Relaxed structures from a DFT study of Co at the (21-31) twin boundary in hcp Ru

They can include metastable forms and reference structures, such as a clean host or a free molecule. Learned potentials proposed many of the starting structures, and made any amorphous part.

A periodic cell (CoRu167, net moment 1.7 μB), relaxed in r2SCAN with the first 24 atoms held:
168
Lattice="8.6692 6.1701 0 -6.474 6.1701 0 0 0 24.8674" pbc="T T T"
Ru -2.416 6.273 0.571
Ru 2.632 6.273 0.571
Ru 7.68 6.273 0.571
Ru -1.919 2.56 0.914
Ru 3.129 2.56 0.914
Ru 1.702 8.73 0.914
Ru -0.534 4.715 1.592
Ru 4.514 4.715 1.592
Ru 3.087 10.885 1.592
Ru 0.551 2.303 1.689
Ru -0.875 8.473 1.689
Ru 4.173 8.473 1.689
Ru -2.361 2.955 23.524
Ru 2.687 2.955 23.524
Ru -3.431 5.287 23.465
Ru 1.617 5.287 23.465
Ru 6.665 5.287 23.465
Ru 1.261 9.125 23.524
Ru 0.234 3.251 24.295
Ru -1.192 9.421 24.295
Ru 3.856 9.421 24.295
Ru -5.105 6.892 24.648
Ru -0.057 6.892 24.648
Ru 4.99 6.892 24.648
Ru -3.016 4.413 2.407
Ru 2.031 4.412 2.406
Ru 0.605 10.582 2.406
Ru -4.116 6.793 2.516
Ru 0.932 6.794 2.517
Ru 5.98 6.794 2.516
Ru -0.161 0.363 3.266
Ru -1.588 6.533 3.265
Ru 3.461 6.533 3.266
Ru -1.245 2.758 3.481
Ru 3.803 2.758 3.481
Ru 2.377 8.928 3.482
Ru 1.274 2.466 4.167
Ru -0.152 8.637 4.165
Ru 4.896 8.635 4.165
Ru -4.863 4.869 4.264
Ru 0.183 4.87 4.264
Ru 5.232 4.87 4.265
Ru -2.34 4.58 5.004
Ru 2.706 4.581 4.999
Ru 1.281 10.75 5
Ru -3.407 6.978 5.146
Ru 1.641 6.978 5.143
Ru 6.688 6.977 5.143
Ru 0.542 0.517 5.864
Ru -0.886 6.687 5.864
Ru 4.162 6.687 5.868
Ru -0.533 2.938 6.037
Ru -1.962 9.109 6.028
Ru 3.087 9.108 6.028
Ru 1.993 2.628 6.745
Ru 0.569 8.795 6.743
Ru 5.616 8.796 6.742
Ru -4.136 5.048 6.893
Ru 0.912 5.048 6.891
Ru 5.959 5.044 6.89
Ru -1.611 4.764 7.645
Ru 3.438 4.759 7.637
Ru 2.013 10.931 7.639
Ru 2.378 7.147 7.779
Ru -2.664 7.156 7.772
Ru 7.431 7.154 7.766
Ru -5.199 6.863 8.489
Ru -0.155 6.864 8.485
Ru 4.899 6.862 8.489
Ru 0.191 3.104 8.614
Ru -1.241 9.278 8.603
Ru 3.811 9.281 8.608
Ru -2.311 2.813 9.281
Ru 2.73 2.816 9.3
Ru 1.307 8.987 9.291
Ru 1.597 5.202 9.527
Ru 6.653 5.2 9.548
Ru -3.444 5.204 9.553
Ru -0.913 4.9 10.297
Ru 4.105 4.905 10.276
Ru 2.696 11.074 10.275
Ru -0.541 1.126 10.362
Ru -1.977 7.301 10.381
Ru 3.083 7.294 10.373
Co 0.913 3.233 11.021
Ru -4.488 7.093 11.039
Ru 0.574 7.067 11.029
Ru 5.624 7.069 11.044
Ru -0.508 9.398 11.091
Ru 4.564 9.397 11.096
Ru -1.631 2.945 11.837
Ru 3.306 2.944 11.871
Ru 1.953 9.099 11.861
Ru 2.224 5.437 12.211
Ru -2.813 5.468 12.221
Ru 7.295 5.455 12.219
Ru -5.483 6.044 13.007
Ru -0.43 6.033 12.999
Ru 4.604 6.051 13.003
Ru 0.554 3.566 13.294
Ru -0.927 9.761 13.343
Ru 4.126 9.766 13.349
Ru -0.886 1.447 14.009
Ru -2.31 7.615 14.014
Ru 2.735 7.619 14.018
Ru -1.95 3.858 14.097
Ru 3.091 3.871 14.126
Ru 1.65 10.032 14.121
Ru 1.6 1.742 14.827
Ru 0.169 7.917 14.828
Ru 5.22 7.921 14.833
Ru -3.774 5.536 14.939
Ru 1.269 5.527 14.922
Ru 6.317 5.541 14.938
Ru -1.257 5.801 15.682
Ru 3.789 5.81 15.692
Ru 2.364 11.976 15.686
Ru -0.165 3.406 15.88
Ru -1.597 9.581 15.914
Ru 3.446 9.58 15.91
Ru -2.689 3.703 16.582
Ru 2.355 3.703 16.589
Ru 0.925 9.875 16.591
Ru -3.03 7.468 16.682
Ru 2.015 7.467 16.685
Ru 7.065 7.47 16.685
Ru 0.92 1.593 17.421
Ru -0.506 7.758 17.423
Ru 4.542 7.762 17.425
Ru -4.488 5.364 17.567
Ru 0.558 5.361 17.564
Ru 5.607 5.366 17.57
Ru -1.965 5.655 18.285
Ru 3.081 5.655 18.288
Ru 1.656 11.826 18.288
Ru -0.887 3.237 18.449
Ru 4.16 3.234 18.454
Ru 2.734 9.405 18.453
Ru -3.418 3.548 19.163
Ru 1.628 3.547 19.165
Ru 0.203 9.718 19.166
Ru -3.762 7.3 19.312
Ru 1.286 7.3 19.312
Ru 6.334 7.302 19.312
Ru 0.186 1.416 20.063
Ru -1.241 7.585 20.064
Ru 3.807 7.586 20.065
Ru -5.235 5.193 20.191
Ru -0.187 5.193 20.189
Ru 4.861 5.193 20.192
Ru -2.702 5.489 20.91
Ru 2.345 5.489 20.91
Ru 7.392 5.489 20.91
Ru -1.615 3.072 21.028
Ru 3.432 3.072 21.03
Ru 2.006 9.242 21.03
Ru 0.883 3.369 21.715
Ru -0.544 9.539 21.716
Ru 4.505 9.539 21.715
Ru -4.456 7.16 21.966
Ru 0.592 7.159 21.966
Ru 5.64 7.159 21.967
Ru -0.499 1.276 22.695
Ru -1.925 7.445 22.696
Ru 3.123 7.446 22.696
Ru -0.887 5.059 22.794
Ru 4.16 5.059 22.794
Ru 2.734 11.229 22.793

A periodic cell (CoRu167, net moment 1.8 μB), relaxed in r2SCAN with the first 24 atoms held:
168
Lattice="8.6692 6.1701 0 -6.474 6.1701 0 0 0 24.8674" pbc="T T T"
Ru -2.416 6.273 0.571
Ru 2.632 6.273 0.571
Ru 7.68 6.273 0.571
Ru -1.919 2.56 0.914
Ru 3.129 2.56 0.914
Ru 1.702 8.73 0.914
Ru -0.534 4.715 1.592
Ru 4.514 4.715 1.592
Ru 3.087 10.885 1.592
Ru 0.551 2.303 1.689
Ru -0.875 8.473 1.689
Ru 4.173 8.473 1.689
Ru -2.361 2.955 23.524
Ru 2.687 2.955 23.524
Ru -3.431 5.287 23.465
Ru 1.617 5.287 23.465
Ru 6.665 5.287 23.465
Ru 1.261 9.125 23.524
Ru 0.234 3.251 24.295
Ru -1.192 9.421 24.295
Ru 3.856 9.421 24.295
Ru -5.105 6.892 24.648
Ru -0.057 6.892 24.648
Ru 4.99 6.892 24.648
Ru -3.014 4.411 2.407
Ru 2.033 4.411 2.408
Ru 0.607 10.581 2.407
Ru -4.113 6.793 2.517
Ru 0.934 6.793 2.516
Ru 5.983 6.793 2.517
Ru -0.157 0.361 3.267
Ru -1.583 6.531 3.267
Ru 3.464 6.531 3.267
Ru -1.24 2.757 3.483
Ru 3.807 2.757 3.483
Ru 2.381 8.927 3.482
Ru 1.279 2.465 4.168
Ru -0.147 8.633 4.166
Ru 4.901 8.633 4.165
Ru -4.858 4.868 4.265
Ru 0.19 4.868 4.268
Ru 5.237 4.867 4.266
Ru -2.335 4.578 5.002
Ru 2.713 4.578 5.002
Ru 1.287 10.748 5.002
Ru -3.401 6.975 5.146
Ru 1.647 6.974 5.146
Ru 6.696 6.974 5.146
Ru 0.549 0.515 5.866
Ru -0.879 6.684 5.867
Ru 4.17 6.683 5.866
Ru -0.526 2.935 6.035
Ru -1.955 9.105 6.03
Ru 3.095 9.104 6.028
Ru 2 2.622 6.749
Ru 0.576 8.792 6.743
Ru 5.627 8.793 6.745
Ru -4.126 5.044 6.89
Ru 0.92 5.043 6.892
Ru 5.967 5.042 6.891
Ru -1.6 4.757 7.643
Ru 3.443 4.757 7.644
Ru 2.021 10.927 7.64
Ru 2.393 7.149 7.769
Ru -2.655 7.153 7.773
Ru 7.442 7.152 7.771
Ru -5.189 6.86 8.493
Ru -0.138 6.855 8.494
Ru 4.91 6.858 8.488
Ru 0.203 3.106 8.635
Ru -1.23 9.276 8.611
Ru 3.822 9.274 8.608
Ru -2.296 2.808 9.293
Ru 2.741 2.812 9.304
Ru 1.328 8.975 9.287
Ru -3.434 5.189 9.539
Ru 6.665 5.188 9.543
Ru 1.612 5.18 9.561
Ru -0.921 4.909 10.279
Ru 4.133 4.901 10.273
Ru 2.705 11.073 10.271
Ru -0.53 1.118 10.378
Ru -1.956 7.29 10.372
Ru 3.096 7.283 10.371
Ru -4.468 7.077 11.042
Ru 0.585 7.062 11.042
Ru 5.64 7.067 11.04
Ru -0.475 9.391 11.099
Ru 4.576 9.399 11.093
Ru 0.935 3.249 11.159
Ru -1.63 2.939 11.887
Ru 3.402 2.93 11.855
Ru 1.982 9.094 11.857
Ru 7.297 5.445 12.212
Ru -2.819 5.453 12.216
Ru 2.234 5.457 12.218
Ru -0.448 6.005 13.007
Ru -5.492 6.052 13.004
Ru 4.603 6.067 12.995
Ru -0.946 9.795 13.349
Co 0.501 3.643 13.431
Ru 4.109 9.776 13.353
Ru -0.892 1.456 14.013
Ru -2.31 7.618 14.006
Ru 2.726 7.619 14.018
Ru -1.976 3.877 14.101
Ru 3.037 3.85 14.109
Ru 1.636 10.032 14.116
Ru 1.595 1.761 14.805
Ru 0.158 7.925 14.82
Ru 5.205 7.932 14.836
Ru -3.788 5.548 14.944
Ru 6.318 5.565 14.933
Ru 1.26 5.543 14.954
Ru -1.267 5.806 15.686
Ru 3.785 5.805 15.682
Ru 2.355 11.974 15.692
Ru -0.178 3.416 15.888
Ru -1.618 9.581 15.897
Ru 3.435 9.583 15.91
Ru -2.703 3.707 16.584
Ru 2.343 3.71 16.596
Ru 0.913 9.879 16.587
Ru -3.042 7.473 16.678
Ru 2.005 7.467 16.678
Ru 7.057 7.475 16.682
Ru 0.91 1.595 17.414
Ru -0.52 7.767 17.418
Ru 4.53 7.764 17.424
Ru -4.499 5.368 17.566
Ru 0.548 5.369 17.567
Ru 5.596 5.369 17.566
Ru -1.974 5.661 18.288
Ru 3.074 5.658 18.285
Ru 1.647 11.83 18.286
Ru -0.894 3.242 18.444
Ru 4.152 3.24 18.452
Ru 2.725 9.41 18.454
Ru -3.424 3.552 19.162
Ru 1.621 3.552 19.163
Ru 0.195 9.721 19.163
Ru -3.769 7.304 19.31
Ru 1.279 7.304 19.311
Ru 6.327 7.304 19.31
Ru 0.179 1.42 20.06
Ru -1.248 7.589 20.062
Ru 3.8 7.589 20.064
Ru -5.24 5.196 20.191
Ru -0.193 5.195 20.191
Ru 4.856 5.196 20.189
Ru -2.708 5.491 20.909
Ru 2.34 5.491 20.909
Ru 7.388 5.491 20.909
Ru -1.619 3.074 21.028
Ru 3.428 3.074 21.029
Ru 2.001 9.243 21.029
Ru 0.879 3.369 21.714
Ru -0.547 9.541 21.715
Ru 4.501 9.54 21.715
Ru -4.459 7.161 21.965
Ru 0.589 7.161 21.965
Ru 5.637 7.161 21.966
Ru -0.5 1.277 22.693
Ru -1.927 7.447 22.695
Ru 3.121 7.446 22.695
Ru -0.889 5.06 22.793
Ru 4.159 5.06 22.793
Ru 2.733 11.23 22.793

A periodic cell (CoRu167, net moment 1.6 μB), relaxed in r2SCAN with the first 24 atoms held:
168
Lattice="8.6692 6.1701 0 -6.474 6.1701 0 0 0 24.8674" pbc="T T T"
Ru -2.416 6.273 0.571
Ru 2.632 6.273 0.571
Ru 7.68 6.273 0.571
Ru -1.919 2.56 0.914
Ru 3.129 2.56 0.914
Ru 1.702 8.73 0.914
Ru -0.534 4.715 1.592
Ru 4.514 4.715 1.592
Ru 3.087 10.885 1.592
Ru 0.551 2.303 1.689
Ru -0.875 8.473 1.689
Ru 4.173 8.473 1.689
Ru -2.361 2.955 23.524
Ru 2.687 2.955 23.524
Ru -3.431 5.287 23.465
Ru 1.617 5.287 23.465
Ru 6.665 5.287 23.465
Ru 1.261 9.125 23.524
Ru 0.234 3.251 24.295
Ru -1.192 9.421 24.295
Ru 3.856 9.421 24.295
Ru -5.105 6.892 24.648
Ru -0.057 6.892 24.648
Ru 4.99 6.892 24.648
Ru -3.017 4.41 2.406
Ru 2.032 4.41 2.407
Ru 0.605 10.58 2.407
Ru -4.115 6.792 2.517
Ru 0.932 6.792 2.516
Ru 5.98 6.792 2.516
Ru -0.16 0.36 3.265
Ru -1.587 6.531 3.266
Ru 3.461 6.53 3.266
Ru -1.245 2.755 3.482
Ru 3.804 2.756 3.483
Ru 2.377 8.925 3.482
Ru 1.275 2.462 4.166
Ru -0.152 8.632 4.167
Ru 4.896 8.631 4.165
Ru -4.864 4.865 4.264
Ru 0.184 4.866 4.263
Ru 5.232 4.866 4.265
Ru -2.341 4.576 5
Ru 2.707 4.576 5.004
Ru 1.28 10.746 5.001
Ru -3.406 6.973 5.146
Ru 1.641 6.973 5.145
Ru 6.688 6.972 5.143
Ru 0.541 0.51 5.865
Ru -0.885 6.681 5.867
Ru 4.163 6.681 5.867
Ru -0.535 2.931 6.028
Ru -1.96 9.102 6.032
Ru 3.086 9.102 6.029
Ru 1.997 2.62 6.745
Ru 0.568 8.79 6.745
Ru 5.616 8.788 6.742
Ru -4.137 5.039 6.889
Ru 0.913 5.039 6.893
Ru 5.959 5.038 6.892
Ru -1.613 4.756 7.638
Ru 3.437 4.753 7.645
Ru 2.009 10.923 7.643
Ru 2.381 7.146 7.77
Ru 7.429 7.145 7.768
Ru -2.666 7.15 7.776
Ru 4.898 6.849 8.493
Ru -5.199 6.851 8.485
Ru -0.153 6.855 8.492
Ru 0.189 3.099 8.599
Ru -1.239 9.272 8.616
Ru 3.809 9.268 8.608
Ru -2.31 2.805 9.291
Ru 2.741 2.805 9.31
Ru 1.31 8.97 9.298
Ru -3.447 5.186 9.538
Ru 1.601 5.183 9.537
Ru 6.645 5.178 9.552
Ru -0.932 4.908 10.261
Ru 4.111 4.892 10.296
Ru 2.69 11.067 10.271
Ru -0.544 1.11 10.362
Ru -1.973 7.298 10.388
Ru 3.082 7.281 10.376
Ru -4.478 7.055 11.037
Ru 0.581 7.056 11.04
Ru 5.626 7.063 11.041
Ru 0.913 3.224 11.082
Ru -0.509 9.38 11.121
Ru 4.558 9.394 11.094
Ru -1.646 2.924 11.868
Ru 3.325 2.932 11.935
Ru 1.961 9.091 11.864
Ru -2.797 5.448 12.216
Ru 7.297 5.458 12.219
Ru 2.236 5.436 12.26
Ru -5.485 6.059 13.003
Ru -0.431 6.058 13.013
Ru 4.587 6.054 12.997
Ru 0.541 3.605 13.357
Ru -0.961 9.816 13.363
Ru 4.124 9.783 13.351
Ru -0.881 1.457 14.027
Ru 2.733 7.631 14.03
Ru -2.306 7.651 14.024
Ru -1.958 3.874 14.118
Ru 1.642 10.041 14.118
Co 3.084 3.881 14.158
Ru 1.611 1.766 14.83
Ru 0.17 7.929 14.832
Ru 5.221 7.931 14.827
Ru 1.283 5.542 14.931
Ru -3.771 5.551 14.939
Ru 6.319 5.562 14.944
Ru -1.25 5.812 15.69
Ru 3.789 5.814 15.69
Ru 2.37 11.994 15.684
Ru -0.17 3.417 15.91
Ru -1.605 9.582 15.89
Ru 3.441 9.594 15.907
Ru -2.694 3.716 16.588
Ru 2.357 3.712 16.578
Ru 0.919 9.883 16.591
Ru -3.03 7.48 16.684
Ru 2.015 7.478 16.689
Ru 7.066 7.481 16.686
Ru 0.923 1.6 17.424
Ru -0.505 7.77 17.423
Ru 4.536 7.761 17.413
Ru -4.489 5.373 17.57
Ru 0.558 5.373 17.569
Ru 5.606 5.37 17.571
Ru -1.966 5.664 18.286
Ru 3.085 5.664 18.284
Ru 1.656 11.833 18.287
Ru 4.16 3.244 18.449
Ru -0.888 3.244 18.453
Ru 2.734 9.411 18.451
Ru -3.42 3.555 19.166
Ru 1.633 3.554 19.154
Ru 0.201 9.726 19.165
Ru -3.76 7.306 19.313
Ru 1.285 7.307 19.314
Ru 6.332 7.306 19.309
Ru 0.185 1.421 20.064
Ru -1.242 7.591 20.064
Ru 3.806 7.591 20.064
Ru -5.235 5.198 20.192
Ru -0.186 5.196 20.188
Ru 4.86 5.199 20.192
Ru -2.702 5.492 20.91
Ru 2.345 5.492 20.91
Ru 7.393 5.494 20.91
Ru -1.615 3.075 21.03
Ru 3.432 3.076 21.027
Ru 2.006 9.246 21.03
Ru 0.882 3.372 21.716
Ru -0.544 9.542 21.716
Ru 4.505 9.541 21.714
Ru -4.456 7.162 21.966
Ru 0.592 7.161 21.966
Ru 5.64 7.162 21.966
Ru -0.498 1.278 22.694
Ru -1.925 7.447 22.695
Ru 3.123 7.447 22.694
Ru -0.887 5.061 22.794
Ru 4.16 5.06 22.794
Ru 2.734 11.231 22.794

A periodic cell (CoRu167, net moment 1.5 μB), relaxed in r2SCAN with the first 24 atoms held:
168
Lattice="8.6692 6.1701 0 -6.474 6.1701 0 0 0 24.8674" pbc="T T T"
Ru -2.416 6.273 0.571
Ru 2.632 6.273 0.571
Ru 7.68 6.273 0.571
Ru -1.919 2.56 0.914
Ru 3.129 2.56 0.914
Ru 1.702 8.73 0.914
Ru -0.534 4.715 1.592
Ru 4.514 4.715 1.592
Ru 3.087 10.885 1.592
Ru 0.551 2.303 1.689
Ru -0.875 8.473 1.689
Ru 4.173 8.473 1.689
Ru -2.361 2.955 23.524
Ru 2.687 2.955 23.524
Ru -3.431 5.287 23.465
Ru 1.617 5.287 23.465
Ru 6.665 5.287 23.465
Ru 1.261 9.125 23.524
Ru 0.234 3.251 24.295
Ru -1.192 9.421 24.295
Ru 3.856 9.421 24.295
Ru -5.105 6.892 24.648
Ru -0.057 6.892 24.648
Ru 4.99 6.892 24.648
Ru -3.014 4.407 2.406
Ru 2.034 4.407 2.407
Ru 0.608 10.578 2.407
Ru -4.113 6.79 2.515
Ru 0.935 6.79 2.516
Ru 5.982 6.79 2.516
Ru -0.157 0.356 3.264
Ru -1.582 6.526 3.265
Ru 3.466 6.525 3.266
Ru -1.241 2.75 3.483
Ru 3.808 2.75 3.482
Ru 2.381 8.92 3.482
Ru 1.28 2.456 4.164
Ru -0.145 8.626 4.166
Ru 4.902 8.624 4.166
Ru -4.858 4.861 4.263
Ru 0.19 4.86 4.264
Ru 5.238 4.86 4.263
Ru -2.332 4.569 5.003
Ru 2.715 4.569 5.002
Ru 1.288 10.738 5.001
Ru -3.399 6.964 5.141
Ru 1.649 6.965 5.144
Ru 6.698 6.965 5.145
Ru 0.553 0.502 5.874
Ru -0.876 6.674 5.865
Ru 4.171 6.673 5.864
Ru -0.526 2.923 6.028
Ru -1.952 9.093 6.028
Ru 3.095 9.092 6.028
Ru 2.007 2.609 6.739
Ru 0.58 8.779 6.743
Ru 5.627 8.777 6.744
Ru -4.124 5.024 6.888
Ru 0.919 5.029 6.891
Ru 5.967 5.027 6.889
Ru -1.597 4.742 7.641
Ru 3.446 4.735 7.649
Ru 2.023 10.914 7.638
Ru -2.653 7.135 7.764
Ru 2.393 7.133 7.772
Ru 7.44 7.132 7.77
Ru -5.183 6.843 8.473
Ru -0.138 6.837 8.492
Ru 4.909 6.836 8.488
Ru 0.204 3.091 8.604
Ru -1.222 9.257 8.611
Ru 3.823 9.258 8.607
Ru -2.294 2.788 9.291
Ru 2.752 2.774 9.287
Ru 1.33 8.969 9.297
Ru -3.422 5.176 9.543
Ru 6.662 5.169 9.538
Ru 1.613 5.156 9.553
Ru -0.915 4.876 10.291
Ru 4.122 4.873 10.289
Ru 2.715 11.079 10.278
Ru -0.504 1.104 10.392
Ru -1.965 7.258 10.362
Ru 3.094 7.269 10.371
Co -4.453 7.046 10.965
Ru 0.585 7.048 11.036
Ru 5.64 7.046 11.027
Ru 0.948 3.148 11.1
Ru -0.482 9.376 11.101
Ru 4.566 9.381 11.091
Ru 3.364 2.847 11.861
Ru -1.669 2.917 11.867
Ru 1.974 9.087 11.86
Ru 2.253 5.439 12.209
Ru 7.311 5.449 12.201
Ru -2.853 5.487 12.208
Ru -5.481 6.115 12.957
Ru -0.47 6.08 12.997
Ru 4.595 6.081 12.995
Ru 0.482 3.641 13.338
Ru -0.953 9.801 13.338
Ru 4.098 9.821 13.341
Ru -0.897 1.479 14.016
Ru -2.318 7.644 14.038
Ru 2.725 7.643 14.02
Ru -1.989 3.894 14.11
Ru 3.06 3.879 14.115
Ru 1.634 10.06 14.112
Ru 1.587 1.784 14.83
Ru 5.205 7.949 14.825
Ru 0.161 7.952 14.829
Ru -3.793 5.576 14.928
Ru 1.255 5.571 14.938
Ru 6.303 5.57 14.94
Ru -1.274 5.826 15.694
Ru 3.774 5.825 15.691
Ru 2.353 12.002 15.676
Ru -0.189 3.432 15.901
Ru -1.612 9.602 15.906
Ru 3.436 9.601 15.9
Ru -2.707 3.728 16.583
Ru 2.34 3.729 16.586
Ru 0.915 9.898 16.587
Ru -3.044 7.491 16.692
Ru 2.006 7.492 16.687
Ru 7.053 7.49 16.684
Ru 0.906 1.612 17.422
Ru -0.517 7.781 17.423
Ru 4.529 7.781 17.421
Ru -4.502 5.385 17.567
Ru 0.546 5.384 17.57
Ru 5.595 5.385 17.568
Ru -1.976 5.672 18.288
Ru 3.073 5.673 18.287
Ru 1.647 11.843 18.285
Ru -0.898 3.253 18.452
Ru 4.15 3.253 18.453
Ru 2.724 9.423 18.452
Ru -3.428 3.563 19.164
Ru 1.619 3.562 19.164
Ru 0.194 9.733 19.164
Ru -3.771 7.315 19.314
Ru 1.277 7.315 19.313
Ru 6.325 7.315 19.312
Ru 0.178 1.428 20.063
Ru -1.248 7.598 20.064
Ru 3.8 7.598 20.063
Ru -5.241 5.205 20.19
Ru -0.193 5.205 20.192
Ru 4.854 5.205 20.192
Ru -2.708 5.498 20.91
Ru 2.34 5.498 20.91
Ru 7.387 5.498 20.909
Ru -1.621 3.081 21.03
Ru 3.427 3.082 21.03
Ru 2.001 9.252 21.03
Ru 0.879 3.376 21.715
Ru -0.547 9.546 21.715
Ru 4.501 9.546 21.714
Ru -4.46 7.165 21.967
Ru 0.588 7.165 21.966
Ru 5.636 7.165 21.966
Ru -0.501 1.28 22.695
Ru -1.927 7.45 22.694
Ru 3.121 7.45 22.694
Ru -0.889 5.063 22.794
Ru 4.159 5.063 22.794
Ru 2.732 11.233 22.794

A periodic cell (CoRu167, net moment 1.6 μB), relaxed in r2SCAN with the first 24 atoms held:
168
Lattice="8.6692 6.1701 0 -6.474 6.1701 0 0 0 24.8674" pbc="T T T"
Ru -2.416 6.273 0.571
Ru 2.632 6.273 0.571
Ru 7.68 6.273 0.571
Ru -1.919 2.56 0.914
Ru 3.129 2.56 0.914
Ru 1.702 8.73 0.914
Ru -0.534 4.715 1.592
Ru 4.514 4.715 1.592
Ru 3.087 10.885 1.592
Ru 0.551 2.303 1.689
Ru -0.875 8.473 1.689
Ru 4.173 8.473 1.689
Ru -2.361 2.955 23.524
Ru 2.687 2.955 23.524
Ru -3.431 5.287 23.465
Ru 1.617 5.287 23.465
Ru 6.665 5.287 23.465
Ru 1.261 9.125 23.524
Ru 0.234 3.251 24.295
Ru -1.192 9.421 24.295
Ru 3.856 9.421 24.295
Ru -5.105 6.892 24.648
Ru -0.057 6.892 24.648
Ru 4.99 6.892 24.648
Ru -3.013 4.411 2.406
Ru 2.035 4.411 2.407
Ru 0.608 10.581 2.407
Ru -4.111 6.793 2.517
Ru 0.936 6.793 2.516
Ru 5.984 6.793 2.516
Ru -0.154 0.361 3.267
Ru -1.581 6.531 3.267
Ru 3.467 6.531 3.267
Ru -1.239 2.757 3.482
Ru 3.809 2.757 3.483
Ru 2.383 8.927 3.482
Ru 1.282 2.463 4.165
Ru -0.144 8.634 4.165
Ru 4.904 8.632 4.165
Ru -4.855 4.867 4.264
Ru 0.193 4.867 4.264
Ru 5.241 4.868 4.265
Ru -2.33 4.577 5
Ru 2.716 4.577 5.001
Ru 1.291 10.748 5.001
Ru -3.396 6.976 5.147
Ru 1.651 6.974 5.144
Ru 6.699 6.974 5.144
Ru 0.553 0.514 5.866
Ru -0.874 6.683 5.865
Ru 4.175 6.683 5.866
Ru -0.521 2.934 6.032
Ru -1.947 9.104 6.03
Ru 3.098 9.104 6.029
Ru 0.582 8.792 6.742
Ru 5.629 8.79 6.741
Ru 2.011 2.623 6.752
Ru -4.121 5.042 6.888
Ru 0.927 5.042 6.89
Ru 5.975 5.04 6.891
Ru -1.595 4.758 7.641
Ru 3.453 4.755 7.641
Ru 2.026 10.928 7.64
Ru -2.648 7.15 7.775
Ru 7.446 7.149 7.767
Ru 2.394 7.153 7.77
Ru 4.912 6.847 8.497
Ru -5.179 6.856 8.49
Ru -0.131 6.854 8.489
Ru 0.211 3.104 8.617
Ru -1.221 9.275 8.607
Ru 3.829 9.274 8.609
Ru -2.288 2.808 9.287
Ru 2.767 2.809 9.299
Ru 1.33 8.978 9.291
Ru -3.426 5.185 9.537
Ru 1.623 5.188 9.543
Ru 6.672 5.188 9.549
Ru -0.912 4.905 10.272
Ru 4.127 4.897 10.274
Ru 2.717 11.083 10.274
Ru -0.519 1.12 10.365
Ru -1.946 7.301 10.391
Ru 3.099 7.288 10.371
Ru -4.45 7.066 11.044
Ru 0.592 7.071 11.039
Ru 5.644 7.063 11.041
Ru 0.979 3.236 11.107
Ru -0.484 9.39 11.102
Ru 4.579 9.393 11.096
Co 3.401 2.916 11.837
Ru -1.634 2.927 11.856
Ru 1.99 9.105 11.854
Ru -2.799 5.436 12.209
Ru 2.241 5.465 12.218
Ru 7.316 5.465 12.216
Ru -5.48 6.07 13.004
Ru -0.451 6.067 12.993
Ru 4.599 6.065 12.996
Ru 0.479 3.616 13.348
Ru -0.943 9.778 13.321
Ru 4.099 9.781 13.354
Ru -0.898 1.455 14.021
Ru -2.345 7.618 13.997
Ru 2.719 7.623 14.024
Ru -1.997 3.862 14.118
Ru 3.069 3.853 14.07
Ru 1.626 10.034 14.117
Ru 1.582 1.762 14.832
Ru 0.144 7.929 14.826
Ru 5.201 7.928 14.833
Ru 1.252 5.547 14.933
Ru 6.299 5.549 14.939
Ru -3.798 5.547 14.951
Ru -1.283 5.814 15.682
Ru 3.769 5.8 15.682
Ru 2.344 11.977 15.693
Ru -0.192 3.417 15.909
Ru -1.621 9.584 15.897
Ru 3.427 9.584 15.91
Ru -2.712 3.709 16.595
Ru 2.34 3.712 16.573
Ru 0.906 9.88 16.591
Ru -3.046 7.476 16.683
Ru 2 7.474 16.683
Ru 7.048 7.475 16.687
Ru 0.905 1.597 17.422
Ru -0.524 7.768 17.419
Ru 4.524 7.762 17.421
Ru -4.505 5.37 17.57
Ru 0.544 5.369 17.564
Ru 5.588 5.368 17.565
Ru -1.978 5.661 18.287
Ru 3.067 5.66 18.285
Ru 1.642 11.83 18.288
Ru 4.146 3.24 18.447
Ru -0.901 3.24 18.454
Ru 2.72 9.409 18.454
Ru -3.431 3.552 19.166
Ru 1.618 3.552 19.161
Ru 0.19 9.721 19.164
Ru -3.773 7.305 19.312
Ru 1.274 7.304 19.312
Ru 6.322 7.304 19.312
Ru 0.176 1.419 20.064
Ru -1.251 7.589 20.064
Ru 3.796 7.588 20.064
Ru -5.244 5.196 20.192
Ru -0.196 5.196 20.19
Ru 4.851 5.196 20.19
Ru -2.711 5.491 20.91
Ru 2.337 5.491 20.908
Ru 7.384 5.491 20.91
Ru -1.622 3.074 21.03
Ru 3.425 3.075 21.028
Ru 1.998 9.245 21.029
Ru 0.878 3.371 21.714
Ru -0.55 9.541 21.715
Ru 4.498 9.54 21.716
Ru -4.461 7.161 21.966
Ru 0.586 7.161 21.966
Ru 5.634 7.161 21.966
Ru -0.502 1.276 22.695
Ru -1.928 7.447 22.694
Ru 3.119 7.446 22.695
Ru -0.89 5.06 22.794
Ru 4.158 5.06 22.793
Ru 2.731 11.23 22.794
